Relaxed surfaces of Ti3Hf2N5 (R-3m)

Miller indices refer to the conventional cell with roughly a = 3.1 Å, c = 37.8 Å. A slab's termination, or an adsorbate's site, needn't be the most stable one. Unless it was free, the lattice is the bulk crystal's, which may come from another functional.

A (1 0 -1 10) slab (8 Hf, 20 N and 12 Ti atoms), relaxed in r2SCAN:
40
Lattice="3.0989 0 0 0 15.3671 0 0 0 21.6544" pbc="T T F"
N 1.549 1.323 7.477
N 1.549 4.4 7.469
N 1.549 7.554 7.53
N 1.549 13.559 7.542
Hf 0 5.95 7.585
N 1.549 10.579 7.586
Hf 0 15.099 7.576
Ti 0 2.911 7.678
Ti 0 9.157 7.736
Ti 0 12.017 7.784
Hf 1.549 1.349 9.744
N 0 2.917 9.678
Ti 1.549 4.394 9.712
N 0 5.929 9.68
N 0 9.111 9.716
N 0 15.111 9.651
Hf 1.549 7.507 9.801
Ti 1.549 10.635 9.761
N 0 12.123 9.754
Ti 1.549 13.586 9.832
Ti 0 12.205 11.823
N 1.549 1.313 11.939
Hf 0 2.917 11.854
Ti 0 6.031 11.942
Hf 0 9.075 11.911
N 1.549 13.669 11.9
Ti 0 15.156 11.894
N 1.549 4.495 11.975
N 1.549 7.508 11.977
N 1.549 10.681 12.003
Ti 1.549 1.268 13.919
Ti 1.549 13.774 13.871
Ti 1.549 7.513 13.976
N 0 2.87 14.124
Hf 1.549 4.474 14.07
Hf 1.549 10.692 14.079
N 0 12.233 14.113
N 0 15.212 14.068
N 0 6.024 14.185
N 0 9.101 14.177

A (1 0 -1 10) slab with F added as an adsorbate (1 F, 16 Hf, 40 N and 24 Ti atoms), relaxed in r2SCAN with the first 40 atoms held:
81
Lattice="6.1978 0 0 0 15.3671 0 0 0 21.6544" pbc="T T F"
N 1.549 1.323 6.227
N 4.648 1.323 6.227
N 1.549 4.4 6.219
N 4.648 4.4 6.219
Hf 0 5.95 6.335
Hf 3.099 5.95 6.335
N 1.549 7.554 6.28
N 4.648 7.554 6.28
N 1.549 10.579 6.336
N 4.648 10.579 6.336
N 1.549 13.559 6.292
N 4.648 13.559 6.292
Hf 0 15.099 6.326
Hf 3.099 15.099 6.326
Ti 0 2.911 6.428
Ti 3.099 2.911 6.428
Ti 0 9.157 6.486
Ti 3.099 9.157 6.486
Ti 0 12.017 6.534
Ti 3.099 12.017 6.534
N 0 2.917 8.428
N 3.099 2.917 8.428
N 0 5.929 8.43
N 3.099 5.929 8.43
N 0 15.111 8.401
N 3.099 15.111 8.401
Hf 1.549 1.349 8.494
Hf 4.648 1.349 8.494
Ti 1.549 4.394 8.462
Ti 4.648 4.394 8.462
N 0 9.111 8.466
N 3.099 9.111 8.466
Ti 1.549 10.635 8.511
Ti 4.648 10.635 8.511
N 0 12.123 8.504
N 3.099 12.123 8.504
Hf 1.549 7.507 8.551
Hf 4.648 7.507 8.551
Ti 1.549 13.586 8.582
Ti 4.648 13.586 8.582
Hf 0.022 2.942 10.618
Hf 3.077 2.942 10.618
Ti 3.105 12.198 10.574
Ti 6.192 12.198 10.574
Ti 3.104 15.15 10.645
Ti 6.193 15.15 10.645
N 1.549 1.313 10.693
N 4.648 1.325 10.696
N 1.549 4.495 10.73
N 4.648 4.497 10.724
Ti 0.053 6 10.692
Ti 3.046 6 10.692
N 1.549 7.505 10.732
N 4.648 7.478 10.737
Hf 3.1 9.066 10.666
Hf 6.197 9.066 10.666
N 1.549 13.664 10.651
N 4.648 13.665 10.651
N 1.549 10.674 10.754
N 4.648 10.671 10.753
Ti 1.549 13.767 12.621
Ti 4.648 13.77 12.622
Ti 1.549 1.255 12.671
Ti 4.648 1.257 12.666
Ti 1.549 7.5 12.729
Ti 4.648 7.531 12.719
N 3.108 2.858 12.847
N 6.189 2.858 12.847
Hf 4.648 4.473 12.814
Hf 1.549 10.676 12.83
Hf 4.648 10.683 12.831
N 0 15.205 12.818
N 3.099 15.205 12.818
N 0.002 6.008 12.884
N 3.097 6.008 12.884
N 3.101 9.091 12.929
N 6.195 9.091 12.929
N 0.002 12.224 12.859
N 3.097 12.224 12.859
Hf 1.549 4.435 13.151
F 1.549 4.411 15.088

A (1 0 -1 10) slab with F added as an adsorbate (1 F, 16 Hf, 40 N and 24 Ti atoms), relaxed in r2SCAN with the first 40 atoms held:
81
Lattice="6.1978 0 0 0 15.3671 0 0 0 21.6544" pbc="T T F"
N 1.549 1.323 6.227
N 4.648 1.323 6.227
N 1.549 4.4 6.219
N 4.648 4.4 6.219
Hf 0 5.95 6.335
Hf 3.099 5.95 6.335
N 1.549 7.554 6.28
N 4.648 7.554 6.28
N 1.549 10.579 6.336
N 4.648 10.579 6.336
N 1.549 13.559 6.292
N 4.648 13.559 6.292
Hf 0 15.099 6.326
Hf 3.099 15.099 6.326
Ti 0 2.911 6.428
Ti 3.099 2.911 6.428
Ti 0 9.157 6.486
Ti 3.099 9.157 6.486
Ti 0 12.017 6.534
Ti 3.099 12.017 6.534
N 0 2.917 8.428
N 3.099 2.917 8.428
N 0 5.929 8.43
N 3.099 5.929 8.43
N 0 15.111 8.401
N 3.099 15.111 8.401
Hf 1.549 1.349 8.494
Hf 4.648 1.349 8.494
Ti 1.549 4.394 8.462
Ti 4.648 4.394 8.462
N 0 9.111 8.466
N 3.099 9.111 8.466
Ti 1.549 10.635 8.511
Ti 4.648 10.635 8.511
N 0 12.123 8.504
N 3.099 12.123 8.504
Hf 1.549 7.507 8.551
Hf 4.648 7.507 8.551
Ti 1.549 13.586 8.582
Ti 4.648 13.586 8.582
Hf 0 2.914 10.603
Hf 3.099 2.914 10.601
Ti 0 12.19 10.595
Ti 3.099 12.165 10.606
N 1.557 13.666 10.643
N 4.641 13.666 10.643
Ti 0 15.157 10.637
Ti 3.099 15.152 10.634
N 1.549 1.309 10.69
N 4.649 1.309 10.69
N 1.547 4.492 10.719
N 4.651 4.492 10.719
Ti 0 6.025 10.705
Ti 3.099 6.012 10.66
N 1.553 7.515 10.729
N 4.645 7.515 10.729
Hf 0 9.11 10.664
Hf 3.099 9.108 10.701
N 1.55 10.678 10.815
N 4.648 10.678 10.815
Ti 1.545 13.771 12.605
Ti 4.652 13.771 12.605
Ti 1.552 1.263 12.667
Ti 4.646 1.263 12.667
Ti 1.536 7.488 12.716
Ti 4.661 7.488 12.716
N 0 12.295 12.688
Hf 1.551 4.465 12.815
Hf 4.647 4.465 12.815
N 0 8.986 12.805
N 0 15.206 12.807
N 3.099 15.213 12.818
N 0 2.86 12.872
N 3.099 2.86 12.871
N 0 6.009 12.927
N 3.099 6.011 12.936
N 3.099 12.205 12.913
N 3.099 9.12 12.957
Hf 1.508 10.685 13
Hf 4.69 10.685 13
F 0 10.717 14.665
